Relaxed point defects in PBrS2Zn4 (I-42m)

Each is one defect in a periodic cell, named by the atoms that it adds and removes. Nearby atoms may have rearranged, and its site needn't be the most stable one. Unless it was free, the lattice is the bulk crystal's, which may come from another functional.

One interstitial P atom (Br6P7S12Zn24, charge +3), loosely relaxed in r2SCAN:
49
Lattice="2.7592 -8.2776 -5.58 2.7592 8.2776 -5.58 8.2776 -2.7592 5.58" pbc="T T T"
S 5.601 -2.633 -8.38
S 5.47 2.802 -8.303
Zn 4.195 -3.865 -7.066
Zn 3.932 1.54 -7.116
Zn 7.117 -1.449 -7.036
P 2.814 -8.202 -5.595
Br 5.538 -5.519 -5.576
P 2.818 -2.802 -5.634
P 8.262 -2.747 -5.574
Br 5.433 0.083 -5.589
P 8.243 2.773 -5.541
Br 5.471 5.494 -5.545
Zn 9.053 -6.855 -4.093
Zn 7.038 -3.929 -4.086
Zn 12.649 -3.866 -4.064
Zn 4.074 -1.655 -4.131
Zn 9.503 -1.547 -4.129
Zn 7.014 1.562 -4.091
Zn 3.949 -6.977 -4.047
Zn 4.007 4.071 -4
S 5.503 -8.214 -2.799
S 11.028 -2.725 -2.791
S 8.275 -0.013 -2.82
S 5.462 2.739 -2.787
S 8.194 5.486 -2.832
S 8.19 -5.411 -2.671
S 5.542 -2.775 -2.744
S 2.923 -0.163 -2.697
Zn 9.969 1.193 -1.873
Zn 6.595 4.35 -1.571
Zn 4.301 -4.288 -1.45
Zn 9.908 -4.329 -1.519
Zn 6.74 -1.227 -1.496
Zn 6.653 -6.719 -1.448
Zn 1.233 -1.233 -1.438
Zn 4.335 1.235 -1.422
Zn 9.466 -10.095 -1.255
Br 8.263 -8.253 -0.024
Br 8.335 -2.828 0.039
P 5.51 -0.065 0.026
P 10.942 0.128 0.081
Br 8.29 2.8 0.066
P 8.749 0.277 0.499
Zn 9.899 -6.763 1.427
Zn 6.712 -4.322 1.503
Zn 10.111 -1.663 1.463
Zn 4.213 -1.202 1.502
S 8.518 0.12 2.568
S 8.38 -5.464 2.713

One interstitial P atom (Br6P7S12Zn24, charge -1), relaxed in r2SCAN:
49
Lattice="2.7592 -8.2776 -5.58 2.7592 8.2776 -5.58 8.2776 -2.7592 5.58" pbc="T T T"
S 5.731 -2.695 -8.377
Zn 4.043 -3.848 -7.226
Zn 7.248 -1.428 -7.12
Zn 4.057 1.556 -7.119
Br 5.551 -5.458 -5.647
P 2.796 -2.793 -5.633
P 8.332 -2.73 -5.626
Br 5.567 -0.007 -5.622
P 2.819 2.753 -5.65
Br 10.86 0.068 -5.063
Zn 7.007 -3.828 -4.164
Zn 3.937 -1.526 -4.152
Zn 7.15 1.517 -4.154
Zn 4.047 4.029 -4.225
Zn 4.14 -6.99 -4.121
Zn 12.732 -3.958 -4.022
Zn 9.509 -1.655 -4.003
S 8.287 -5.33 -2.958
S 2.708 -0.001 -2.88
S 5.505 2.694 -2.911
S 8.235 5.297 -2.863
S 5.697 -8.206 -2.824
S 2.881 -5.522 -2.794
S 11.127 -2.817 -2.763
S 5.488 -2.696 -2.821
S 8.261 -0.04 -2.785
S 9.461 -8.245 -2.16
Zn 6.9 -6.638 -1.586
Zn 4.23 1.19 -1.605
Zn 9.883 1.173 -1.583
Zn 6.606 4.237 -1.585
Zn 9.837 -4.359 -1.529
Zn 4.361 -4.263 -1.456
Zn 1.299 -1.271 -1.473
Zn 6.684 -1.153 -1.512
Br 8.461 2.981 -0.263
P 5.616 -5.543 -0.062
Br 8.268 -2.76 -0.072
P 5.525 0.14 -0.09
Br 2.869 -2.732 -0.044
P 0.171 -0.031 0.061
Zn 6.853 1.575 1.087
Zn 9.788 -1.2 1.391
Zn 9.915 -6.775 1.472
Zn 6.828 -4.392 1.452
Zn 4.935 -0.863 1.857
P 8.462 0.432 2.339
S 8.381 -5.515 2.778
Zn 6.891 -2.006 4.275

One interstitial P atom (Br6P7S12Zn24, charge -3), loosely relaxed in r2SCAN:
49
Lattice="2.7592 -8.2776 -5.58 2.7592 8.2776 -5.58 8.2776 -2.7592 5.58" pbc="T T T"
S 5.597 -2.655 -8.323
S 5.512 2.773 -8.336
Zn 3.919 1.577 -7.07
Zn 7.156 -1.419 -7.048
Zn 4.039 -3.682 -6.932
P 2.806 -8.205 -5.568
Br 5.445 0.075 -5.55
Br 5.453 -5.388 -5.468
Br 10.992 -0.004 -5.527
Br 5.473 5.537 -5.512
P 8.095 -2.69 -5.397
Zn 12.68 -3.947 -4.135
Zn 3.789 -1.354 -4.055
Zn 6.978 1.8 -4.108
Zn 3.874 4.028 -4.135
Zn 4.011 -7.085 -4.005
Zn 9.48 -1.52 -4.021
Zn 7.034 -3.784 -3.725
S 11.159 -2.783 -2.864
S 8.189 0.236 -2.915
S 5.551 -8.249 -2.777
S 8.224 -5.631 -2.837
S 5.25 -2.594 -2.775
S 5.285 2.713 -2.754
S 2.685 0.089 -2.679
S 11.064 2.579 -2.674
S 7.963 5.137 -2.474
Zn 9.853 -4.44 -1.662
Zn 6.535 -0.894 -1.664
Zn 1.13 -1.227 -1.505
Zn 6.649 -6.753 -1.449
Zn 4.206 -4.183 -1.413
Br 8.25 -2.635 -1.398
Zn 9.72 1.165 -1.425
Zn 4.088 1.248 -1.328
Zn 6.28 4.248 -1.347
P 5.518 -5.401 -0.015
P 10.946 -0.047 0.038
P 5.464 0.118 0.045
P 10.923 -5.38 0.079
Br 8.263 2.797 0.081
Zn 5.512 -1.693 1.378
Zn 9.787 -6.795 1.47
P 7.744 -2.374 1.537
Zn 9.627 -1.163 1.51
Zn 6.843 1.176 1.526
Zn 6.816 -4.412 1.592
S 8.406 0.363 2.986
Zn 7.318 -1.877 3.73

One interstitial P atom (Br6P7S12Zn24, charge +2, atomic moments summing to 0.6 μB), loosely relaxed in r2SCAN:
49
Lattice="2.7592 -8.2776 -5.58 2.7592 8.2776 -5.58 8.2776 -2.7592 5.58" pbc="T T T"
S 5.54 -2.61 -8.397
S 5.437 2.787 -8.287
Zn 7.076 -1.441 -7.064
Zn 3.901 1.52 -7.064
Zn 4.168 -3.828 -7.015
P 2.812 -8.16 -5.616
Br 5.536 -5.495 -5.588
P 2.782 -2.783 -5.581
P 8.247 -2.682 -5.58
Br 5.434 0.051 -5.557
P 8.243 2.73 -5.547
Br 5.46 5.504 -5.542
P 2.698 2.875 -5.435
Zn 7.061 -3.925 -4.108
Zn 12.591 -3.839 -4.148
Zn 4.056 -1.676 -4.072
Zn 9.478 -1.498 -4.101
Zn 7.032 1.541 -4.065
Zn 3.949 -6.985 -4.041
Zn 4.014 4.071 -3.934
S 5.508 -8.206 -2.793
S 8.222 -5.47 -2.784
S 11.009 -2.731 -2.793
S 8.281 0.011 -2.75
S 5.531 2.8 -2.76
S 5.539 -2.812 -2.739
S 2.888 -0.122 -2.726
Zn 9.898 -4.408 -1.585
Zn 9.812 1.309 -1.588
Zn 6.717 -6.715 -1.461
Zn 1.201 -1.219 -1.456
Zn 6.722 -1.226 -1.492
Zn 4.348 1.283 -1.462
Zn 6.713 4.422 -1.499
Zn 4.282 -4.32 -1.437
Br 8.254 -3.055 -0.114
Br 8.269 2.941 -0.063
Br 8.287 -8.261 -0.037
P 5.496 -0.028 -0.004
P 8.794 -0.058 0.726
Zn 10.194 -1.984 1.089
Zn 6.532 1.378 1.432
Zn 9.821 -6.758 1.464
Zn 6.654 -4.346 1.539
Zn 4.231 -1.175 1.487
S 5.508 -2.701 2.746
S 8.304 -5.494 2.775
S 8.325 0.245 2.773
Zn 7.01 -1.566 4.069

One interstitial P atom (Br6P7S12Zn24, charge -2, atomic moments summing to 0.6 μB), relaxed in r2SCAN:
49
Lattice="2.7592 -8.2776 -5.58 2.7592 8.2776 -5.58 8.2776 -2.7592 5.58" pbc="T T T"
S 5.543 -2.662 -8.329
S 5.497 2.767 -8.311
Zn 7.134 -1.427 -7.073
Zn 3.892 1.571 -7.037
Zn 3.984 -3.71 -6.931
P 2.815 -8.217 -5.592
Br 11.017 0.015 -5.555
Br 5.42 -5.404 -5.506
Br 5.462 0.087 -5.544
Br 5.499 5.518 -5.488
P 8.112 -2.678 -5.434
Zn 12.654 -3.919 -4.137
Zn 9.498 -1.487 -4.084
Zn 3.821 -1.36 -4.089
Zn 6.993 1.78 -4.114
Zn 3.869 4.012 -4.106
Zn 3.97 -7.1 -3.981
Zn 6.956 -3.883 -3.912
S 8.199 -5.587 -2.861
S 11.111 -2.754 -2.871
S 8.225 0.202 -2.931
S 5.545 -8.246 -2.787
S 5.297 -2.629 -2.828
S 2.71 0.059 -2.666
S 5.35 2.76 -2.741
S 11.078 2.574 -2.626
S 8.071 5.247 -2.45
Zn 9.839 -4.41 -1.689
Zn 6.564 -0.928 -1.731
Zn 6.632 -6.732 -1.462
Zn 4.242 -4.2 -1.437
Zn 1.201 -1.273 -1.446
Zn 9.723 1.132 -1.406
Zn 4.122 1.282 -1.365
Zn 6.4 4.255 -1.311
Br 8.262 -2.632 -1.151
P 5.546 -5.382 0.012
P 5.49 0.107 -0.022
P 10.895 -5.365 0.067
P 10.917 -0.071 0.091
Br 8.25 2.791 0.075
Zn 5.448 -1.702 1.295
P 7.733 -2.392 1.424
Zn 9.804 -6.773 1.498
Zn 6.781 1.193 1.506
Zn 9.651 -1.196 1.622
Zn 6.847 -4.441 1.658
S 8.303 0.305 3.001
Zn 7.212 -1.701 3.858

One interstitial Zn atom (Br6P6S12Zn25, charge +2), relaxed in r2SCAN:
49
Lattice="2.7592 -8.2776 -5.58 2.7592 8.2776 -5.58 8.2776 -2.7592 5.58" pbc="T T T"
S 5.491 -2.792 -8.403
Zn 4.018 1.528 -7.132
Zn 7.121 -1.41 -6.994
Zn 4.001 -3.998 -6.903
P 2.796 -8.24 -5.582
Br 5.545 -5.522 -5.571
P 8.249 -2.77 -5.592
Br 5.463 0.024 -5.594
P 2.763 2.73 -5.556
P 8.276 2.754 -5.58
Zn 3.977 -7.008 -4.087
Zn 7.049 -3.96 -4.078
Zn 3.983 -1.584 -4.058
Zn 9.489 -1.537 -4.149
Zn 7.091 1.53 -4.103
Zn 4.173 3.944 -4.149
Zn 12.594 -3.806 -4.04
S 5.507 -8.246 -2.804
S 2.746 -5.49 -2.784
S 8.26 -5.485 -2.765
S 5.53 -2.762 -2.775
S 11.002 -2.716 -2.769
S 2.786 -0.044 -2.752
S 8.278 -0.034 -2.812
S 5.549 2.726 -2.785
S 11.036 2.758 -2.776
Zn 9.874 1.133 -1.634
Zn 6.635 4.417 -1.614
Zn 6.726 -6.719 -1.488
Zn 4.327 -4.315 -1.496
Zn 9.826 -4.313 -1.492
Zn 1.204 -1.226 -1.477
Zn 6.731 -1.22 -1.491
Zn 4.309 1.206 -1.48
Zn 9.705 -9.896 -1.409
Br 8.28 -8.266 -0.013
P 11.021 -5.488 0.022
Br 2.759 -2.758 0
Br 8.263 -2.78 0.006
P 5.521 -0.011 -0.008
Br 8.235 2.817 0.012
Zn 9.696 1.331 1.343
Zn 9.845 -1.449 1.448
Zn 9.818 -6.713 1.493
Zn 6.723 -4.332 1.493
Zn 4.288 -1.181 1.486
Zn 6.579 1.222 1.541
S 5.51 -2.745 2.757
S 8.324 0.029 2.761

One interstitial Zn atom (Br6P6S12Zn25, charge +1, atomic moments summing to 0.6 μB), relaxed in r2SCAN:
49
Lattice="2.7592 -8.2776 -5.58 2.7592 8.2776 -5.58 8.2776 -2.7592 5.58" pbc="T T T"
P 5.532 -0.044 -11.102
S 5.585 -2.77 -8.297
S 5.496 2.775 -8.344
Zn 3.972 1.556 -7.075
Zn 3.995 -4.034 -6.958
Zn 7.126 -1.413 -7.001
Br 5.541 -5.551 -5.553
P 2.763 -2.76 -5.568
P 8.259 -2.743 -5.583
Br 5.456 0.036 -5.582
Br 11.046 -0.009 -5.573
Zn 3.953 -7.041 -4.067
Zn 7.073 -3.968 -4.089
Zn 3.99 -1.595 -4.069
Zn 9.514 -1.552 -4.123
Zn 7.082 1.533 -4.122
Zn 4.082 3.989 -4.132
Zn 12.608 -3.931 -3.981
S 5.534 -8.232 -2.8
S 8.311 -5.512 -2.798
S 5.539 -2.775 -2.773
S 11.028 -2.742 -2.756
S 2.793 -0.049 -2.756
S 8.272 -0.032 -2.825
S 5.502 2.73 -2.843
Zn 9.808 1.209 -1.613
Zn 6.59 4.416 -1.645
Zn 6.763 -6.711 -1.5
Zn 4.325 -4.325 -1.488
Zn 9.839 -4.328 -1.49
Zn 1.206 -1.226 -1.472
Zn 6.734 -1.218 -1.489
Zn 4.331 1.209 -1.489
Br 8.191 2.949 -0.35
P 5.544 -5.524 -0.004
Br 2.773 -2.756 -0.005
Br 8.282 -2.777 0.006
P 5.589 0.048 0.001
P 10.97 0.026 0.036
Zn 9.525 1.448 1.341
Zn 9.822 -6.732 1.484
Zn 6.718 -4.302 1.499
Zn 9.819 -1.375 1.514
Zn 4.322 -1.129 1.46
Zn 6.778 1.214 1.547
S 5.47 -2.723 2.723
S 8.293 -5.511 2.778
S 8.275 -0.152 2.914
Zn 6.955 -1.708 4.182

Br in place of one S atom (Br7P6S11Zn24, charge +1), relaxed in r2SCAN:
48
Lattice="2.7592 -8.2776 -5.58 2.7592 8.2776 -5.58 8.2776 -2.7592 5.58" pbc="T T T"
S 5.524 -2.771 -8.369
Br 5.522 2.752 -8.369
S 8.318 -0.035 -8.345
Zn 3.963 -3.979 -7.088
Zn 7.062 -1.575 -7.071
Zn 3.777 1.323 -6.898
Br 5.52 -5.515 -5.574
P 8.279 -2.764 -5.581
P 2.79 -2.73 -5.604
Br 5.514 -0.009 -5.58
Br 11.019 -0.008 -5.579
P 8.301 2.739 -5.554
Br 5.506 5.524 -5.577
Zn 4.189 -7.258 -4.263
Zn 7.078 -3.969 -4.085
Zn 12.586 -4.021 -4.102
Zn 3.95 -1.528 -4.071
Zn 9.456 -1.538 -4.085
Zn 7.048 1.562 -4.075
Zn 3.977 3.95 -4.066
S 8.27 -5.522 -2.793
S 11.017 -2.792 -2.834
S 5.544 -2.71 -2.807
S 2.746 0.012 -2.793
S 8.279 0.017 -2.796
S 5.515 2.751 -2.78
S 11.016 2.776 -2.771
S 8.282 5.513 -2.773
Zn 6.732 -6.716 -1.502
Zn 9.816 -4.319 -1.514
Zn 1.209 -1.198 -1.504
Zn 6.758 -1.18 -1.48
Zn 4.309 1.196 -1.494
Zn 9.82 1.196 -1.5
Zn 6.728 4.3 -1.486
Zn 4.497 -4.082 -1.314
Br 8.28 -2.767 -0.004
P 5.522 0.002 0.003
P 11.016 0.02 0.024
Br 8.275 2.746 -0.015
P 11.003 5.494 -0.014
Zn 9.611 -6.552 1.301
Zn 6.727 -4.285 1.503
Zn 4.351 -1.224 1.504
Zn 9.796 -1.199 1.503
Zn 6.735 1.223 1.477
S 8.262 0.011 2.796
Zn 7.076 -1.541 4.072

Br in place of one P atom (Br7P5S12Zn24, charge +1, atomic moments summing to 0.6 μB), relaxed in r2SCAN:
48
Lattice="2.7592 -8.2776 -5.58 2.7592 8.2776 -5.58 8.2776 -2.7592 5.58" pbc="T T T"
Br 5.52 -0.02 -10.818
S 5.567 -2.825 -8.286
S 8.342 -0.07 -8.315
S 5.477 2.816 -8.332
Zn 3.98 -3.993 -6.973
Zn 7.073 -1.554 -6.991
Zn 3.979 1.551 -7.035
P 8.223 2.709 -5.663
P 2.747 -2.744 -5.554
Br 5.5 -0.01 -5.595
P 2.782 2.821 -5.612
Br 5.471 -5.595 -5.511
P 8.276 -2.799 -5.542
Zn 4.03 4.013 -4.152
Zn 3.977 -1.553 -4.075
Zn 9.496 -1.513 -4.132
Zn 7.063 1.547 -4.106
Zn 7.058 -3.971 -4.035
Zn 4.188 -6.871 -3.731
Zn 12.373 -4.193 -3.722
S 10.951 2.704 -2.879
S 8.202 5.443 -2.866
S 8.277 -5.522 -2.762
S 5.512 -2.742 -2.769
S 8.273 0.007 -2.813
S 2.822 0.088 -2.828
S 5.523 2.774 -2.816
S 10.979 -2.723 -2.722
Zn 6.735 -1.185 -1.503
Zn 4.377 1.233 -1.492
Zn 9.796 1.195 -1.512
Zn 6.69 4.296 -1.488
Zn 6.819 -6.793 -1.425
Zn 9.769 -4.306 -1.432
Zn 4.252 -4.209 -1.432
Br 2.661 -2.646 -0.069
Br 8.353 -8.39 -0.039
Br 8.25 -2.745 0.008
P 5.553 0.024 0.012
Br 8.339 2.83 0.038
Zn 9.77 -6.776 1.417
Zn 6.65 -4.37 1.396
Zn 4.28 -1.247 1.395
Zn 9.874 -1.146 1.44
Zn 6.733 1.255 1.503
S 8.345 0.069 2.757
Zn 9.209 -3.701 3.519
Zn 7.332 -1.837 3.514

Br in place of one Zn atom (Br7P6S12Zn23, charge +1), relaxed in r2SCAN:
48
Lattice="2.7592 -8.2776 -5.58 2.7592 8.2776 -5.58 8.2776 -2.7592 5.58" pbc="T T T"
S 5.515 -2.731 -8.374
S 8.498 -0.245 -8.195
S 5.263 2.975 -8.172
Zn 4.011 -3.959 -7.023
Zn 7.044 -1.625 -7.02
Zn 3.901 1.521 -6.985
Br 5.664 -5.374 -5.762
Br 5.526 0.001 -5.604
P 8.357 -2.753 -5.548
Br 3.681 -7.375 -4.102
Zn 7.063 -3.969 -4.118
Zn 3.984 -1.531 -4.104
Zn 9.535 -1.506 -4.078
Zn 7.088 1.564 -4.127
Zn 3.983 4.002 -4.08
Zn 12.435 -4.082 -4.035
S 8.275 -5.529 -2.822
S 5.532 -2.753 -2.821
S 11.028 -2.75 -2.76
S 2.794 0.038 -2.78
S 8.295 0.025 -2.816
S 5.565 2.787 -2.839
Zn 1.312 -1.233 -1.562
Zn 6.772 -6.734 -1.497
Zn 4.313 -4.277 -1.518
Zn 9.793 -4.328 -1.509
Zn 6.751 -1.203 -1.532
Zn 9.822 1.214 -1.502
Zn 4.35 1.286 -1.48
Zn 6.741 4.323 -1.521
P 10.844 5.321 -0.108
Br 8.368 -8.294 0.011
P 5.529 -5.513 -0.048
P 11.033 -5.488 -0.006
Br 2.743 -2.696 0.019
Br 8.297 -2.739 -0.017
P 5.534 -0.011 -0.034
P 10.999 0.044 0.046
Br 8.228 2.721 -0.011
Zn 6.75 -4.29 1.421
Zn 9.795 -6.618 1.508
Zn 4.416 -1.259 1.482
Zn 9.816 -1.215 1.519
Zn 6.709 1.19 1.478
S 8.233 -5.453 2.81
S 5.598 -2.796 2.799
S 8.296 0.047 2.796
Zn 7.077 -1.457 4.011

Br in place of one Zn atom (Br7P6S12Zn23, charge -1), relaxed in r2SCAN:
48
Lattice="2.7592 -8.2776 -5.58 2.7592 8.2776 -5.58 8.2776 -2.7592 5.58" pbc="T T T"
S 5.554 -2.741 -8.322
S 5.338 3.18 -7.985
Zn 7.211 -1.526 -7.077
Zn 4.04 -4.016 -6.994
Zn 3.974 1.622 -6.992
Br 5.703 -5.436 -5.718
P 2.791 -2.754 -5.566
Br 5.548 0.018 -5.584
P 8.341 -2.765 -5.544
Br 5.495 5.61 -5.489
Br 3.101 -7.02 -4.432
Zn 12.539 -4.091 -4.054
Zn 7.122 -4.005 -4.092
Zn 4.036 -1.549 -4.102
Zn 9.586 -1.526 -4.121
Zn 7.116 1.56 -4.13
Zn 3.966 3.998 -4.082
S 8.186 5.45 -2.917
S 8.33 -5.525 -2.763
S 5.592 -2.742 -2.798
S 11.103 -2.731 -2.768
S 2.815 -0.001 -2.79
S 8.325 0 -2.82
S 5.553 2.75 -2.842
S 10.981 2.787 -2.792
S 5.642 -8.322 -2.741
Zn 1.33 -1.278 -1.565
Zn 6.766 -6.808 -1.504
Zn 9.89 -4.303 -1.5
Zn 6.787 -1.193 -1.51
Zn 4.371 1.241 -1.481
Zn 9.835 1.201 -1.483
Zn 6.703 4.298 -1.514
Zn 4.395 -4.227 -1.429
P 10.76 5.188 -0.285
Br 8.366 -8.284 0.023
P 5.594 -5.536 -0.034
Br 8.309 -2.767 0.007
P 5.561 -0.022 -0.012
Br 8.204 2.679 -0.009
P 10.971 0.005 0.081
Zn 6.74 -4.316 1.462
Zn 4.293 -1.153 1.49
Zn 6.725 1.177 1.52
Zn 9.851 -6.648 1.554
Zn 9.783 -1.218 1.56
S 8.252 -0.034 2.867
Zn 6.918 -1.636 3.925

Br in place of one Zn atom (Br7P6S12Zn23, charge -3), relaxed in r2SCAN:
48
Lattice="2.7592 -8.2776 -5.58 2.7592 8.2776 -5.58 8.2776 -2.7592 5.58" pbc="T T T"
S 5.882 -2.616 -8.254
Zn 3.82 -3.577 -7.468
Zn 7.428 -1.483 -6.998
Zn 4.026 1.815 -6.904
Br 5.646 -5.376 -5.693
P 2.804 -2.678 -5.578
P 8.451 -2.776 -5.465
Br 5.549 0.047 -5.526
Br 3.172 -7.321 -4.44
Zn 7.085 -4.027 -4.152
Zn 9.679 -1.528 -4.053
Zn 7.094 1.554 -4.118
Zn 3.968 -1.518 -4.046
Zn 3.968 4.067 -4.034
Zn 12.142 -4.506 -3.78
S 8.319 -0.023 -2.859
S 5.499 2.727 -2.861
S 8.162 5.445 -2.927
S 8.316 -5.528 -2.813
S 5.61 -2.709 -2.804
S 11.001 2.721 -2.849
S 5.76 -8.249 -2.675
S 2.705 0.008 -2.69
S 11.184 -2.442 -2.648
S 2.703 -5.126 -2.477
Zn 10.313 -4.563 -2.014
Zn 6.651 4.292 -1.552
Zn 1.133 -1.279 -1.498
Zn 6.818 -1.202 -1.483
Zn 9.834 1.163 -1.527
Zn 6.851 -6.716 -1.448
Zn 4.423 -4.174 -1.42
Zn 4.273 1.303 -1.401
Br 8.028 2.513 -0.377
P 10.482 4.926 -0.109
Br 8.42 -8.26 0.029
P 5.58 -5.511 -0.004
Br 8.291 -2.744 0.047
P 5.531 -0.022 -0.036
Br 2.74 -2.642 0.05
P 10.942 0.1 0.156
Zn 9.95 -6.644 1.519
Zn 6.767 -4.292 1.457
Zn 4.302 -1.14 1.493
Zn 6.706 1.119 1.547
Zn 9.742 -1.222 1.565
S 8.196 -0.113 2.913
Zn 6.929 -1.758 4.018

S in place of one Zn atom (Br6P6S13Zn23, charge +2), loosely relaxed in r2SCAN:
48
Lattice="2.7592 -8.2776 -5.58 2.7592 8.2776 -5.58 8.2776 -2.7592 5.58" pbc="T T T"
P 5.48 0.032 -10.998
S 5.507 -2.757 -8.419
S 8.121 -0.049 -8.373
S 5.456 2.528 -8.382
Zn 3.983 -3.968 -7.071
Zn 6.959 -1.608 -7.018
Zn 3.884 1.369 -6.974
Br 5.772 -5.279 -5.888
P 2.768 -2.783 -5.56
P 8.357 -2.69 -5.605
P 8.285 2.732 -5.568
P 2.79 2.777 -5.59
Br 5.497 -0.038 -5.534
S 3.9 -7.029 -4.25
Zn 7.096 -3.908 -4.143
Zn 3.939 -1.548 -4.056
Zn 9.479 -1.501 -4.055
Zn 7.076 1.516 -4.089
Zn 4.014 3.948 -4.086
Zn 12.444 -4.044 -3.971
S 8.253 -5.527 -2.852
S 5.521 -2.774 -2.818
S 10.946 -2.816 -2.753
S 2.767 0.04 -2.763
S 8.278 0.008 -2.766
S 5.59 2.779 -2.822
Zn 6.7 -6.665 -1.561
Zn 9.802 -9.673 -1.484
Zn 4.399 -4.336 -1.529
Zn 6.723 -1.232 -1.479
Zn 9.827 1.204 -1.489
Zn 4.373 1.252 -1.512
Zn 6.75 4.321 -1.508
Zn 9.736 -4.396 -1.444
Zn 1.331 -1.196 -1.447
Br 8.27 -8.247 -0.021
Br 2.771 -2.774 -0.041
Br 8.27 -2.77 0.007
P 5.526 0.008 -0.005
Br 8.309 2.794 -0.002
Zn 9.774 -6.701 1.482
Zn 6.752 -4.293 1.477
Zn 4.33 -1.229 1.459
Zn 9.844 -1.224 1.46
Zn 6.749 1.205 1.472
S 5.587 -2.726 2.834
S 8.313 0.001 2.78
S 8.301 -5.46 2.869

S in place of one Zn atom (Br6P6S13Zn23, charge +1, atomic moments summing to 0.7 μB), relaxed in r2SCAN:
48
Lattice="2.7592 -8.2776 -5.58 2.7592 8.2776 -5.58 8.2776 -2.7592 5.58" pbc="T T T"
S 5.534 -2.752 -8.392
S 5.302 2.605 -8.412
S 8.36 -0.161 -8.33
Zn 7.101 -1.619 -7.071
Zn 4.021 -3.985 -7.041
Zn 3.846 1.345 -6.942
Br 5.787 -5.345 -5.878
P 2.775 -2.785 -5.559
P 8.358 -2.749 -5.564
Br 5.52 -0.05 -5.568
P 2.769 2.772 -5.568
P 13.646 -2.657 -5.449
S 3.667 -6.822 -4.22
Zn 7.106 -3.984 -4.131
Zn 3.938 -1.539 -4.063
Zn 9.504 -1.508 -4.077
Zn 7.088 1.531 -4.129
Zn 4.006 3.963 -4.086
Zn 12.5 -4.02 -3.965
S 8.257 -5.565 -2.82
S 5.53 -2.784 -2.843
S 2.77 0.045 -2.763
S 8.288 0.012 -2.79
S 5.601 2.772 -2.844
S 10.946 -2.828 -2.743
Zn 6.692 -6.778 -1.564
Zn 9.77 -9.72 -1.527
Zn 9.753 -4.409 -1.459
Zn 4.385 -4.281 -1.503
Zn 6.745 -1.243 -1.51
Zn 4.401 1.237 -1.523
Zn 9.825 1.206 -1.487
Zn 6.755 4.308 -1.5
Zn 1.282 -1.083 -1.387
Br 2.743 -2.763 -0.07
Br 8.272 -8.237 0.02
P 5.543 -5.548 -0.036
Br 8.292 -2.771 -0.002
P 5.556 -0.02 -0.026
Br 8.325 2.777 0.016
Zn 9.718 -6.625 1.485
Zn 6.751 -4.306 1.458
Zn 4.373 -1.23 1.481
Zn 9.822 -1.197 1.501
Zn 6.747 1.205 1.463
S 5.575 -2.777 2.799
S 8.292 0.02 2.803
S 8.28 -5.416 2.894

P in place of one Br atom (Br5P7S12Zn24, charge -2), relaxed in r2SCAN:
48
Lattice="2.7592 -8.2776 -5.58 2.7592 8.2776 -5.58 8.2776 -2.7592 5.58" pbc="T T T"
P 5.512 -0.005 -11.123
S 8.282 -0.008 -8.357
S 5.52 -2.768 -8.332
S 5.512 2.758 -8.328
Zn 3.941 -3.943 -7.066
Zn 6.871 -1.364 -6.807
Zn 4.152 1.364 -6.792
Br 5.52 -5.539 -5.591
P 8.284 -2.753 -5.616
P 5.517 0 -5.594
Br 11.037 0 -5.569
P 2.752 -2.764 -5.536
P 8.281 2.757 -5.549
Zn 4.173 -1.363 -4.369
Zn 6.875 1.352 -4.364
Zn 7.091 -3.938 -4.093
Zn 9.48 -1.603 -4.065
Zn 3.915 3.957 -4.06
Zn 3.959 -7.061 -4.041
Zn 12.592 -3.962 -4.01
S 8.282 -5.536 -2.806
S 5.515 -2.764 -2.826
S 2.749 -0.019 -2.808
S 8.288 0.01 -2.833
S 5.53 2.763 -2.835
S 11.029 -2.758 -2.748
Zn 6.73 -1.202 -1.571
Zn 4.33 1.198 -1.567
Zn 9.815 -9.828 -1.458
Zn 6.693 -6.712 -1.505
Zn 4.377 -4.338 -1.535
Zn 9.854 -4.35 -1.499
Zn 1.224 -1.189 -1.472
Zn 9.823 1.172 -1.529
Zn 6.683 4.304 -1.535
Br 2.767 -2.756 0.005
Br 8.273 -2.75 -0.004
P 5.525 -0.009 -0.038
P 11.033 0.006 -0.024
Br 8.277 2.764 0.003
Zn 9.856 -6.737 1.541
Zn 6.74 -4.299 1.482
Zn 4.297 -1.177 1.489
Zn 9.858 -1.192 1.503
Zn 6.738 1.206 1.456
S 8.279 -5.503 2.806
S 5.525 -2.748 2.787
S 8.261 -0.009 2.797

P in place of one Zn atom (Br6P7S12Zn23, charge +3), relaxed in r2SCAN:
48
Lattice="2.7592 -8.2776 -5.58 2.7592 8.2776 -5.58 8.2776 -2.7592 5.58" pbc="T T T"
S 8.043 0.095 -8.506
S 5.492 -2.827 -8.411
Zn 3.876 -3.95 -7.146
Zn 6.856 -1.625 -7.013
Zn 3.885 1.354 -7.034
P 2.796 -2.742 -5.583
P 8.257 -2.744 -5.643
Br 5.496 -0.016 -5.568
P 2.807 2.762 -5.64
P 2.812 -8.229 -5.477
P 8.268 2.752 -5.518
Br 5.383 -5.649 -5.374
P 3.953 -7.095 -4.072
Zn 7.109 -3.896 -4.051
Zn 3.955 -1.54 -4.053
Zn 9.411 -1.536 -4.094
Zn 7.045 1.525 -4.054
Zn 4 3.915 -4.111
Zn 12.54 -4.031 -4.015
S 2.873 -5.772 -2.932
S 10.987 -2.789 -2.852
S 8.305 -5.486 -2.815
S 5.549 -2.708 -2.792
S 2.756 0.029 -2.79
S 8.285 0.013 -2.785
S 5.524 2.766 -2.786
S 8.323 5.535 -2.72
Zn 4.369 1.157 -1.576
Zn 9.834 -9.717 -1.471
Zn 6.802 -6.545 -1.459
Zn 9.818 -4.293 -1.466
Zn 1.34 -1.204 -1.452
Zn 6.78 -1.187 -1.455
Zn 9.826 1.205 -1.503
Zn 6.736 4.286 -1.49
Zn 4.501 -4.207 -1.44
Br 8.234 -8.273 -0.047
Br 2.785 -2.784 -0.016
Br 8.282 -2.763 0.003
P 5.551 0.06 -0.003
Br 8.329 2.809 -0.002
Zn 9.623 -6.569 1.325
Zn 4.467 -1.367 1.342
Zn 9.851 -1.213 1.421
Zn 6.754 -4.272 1.508
Zn 6.77 1.238 1.493
S 8.303 -0.021 2.76
S 8.296 -5.453 2.862
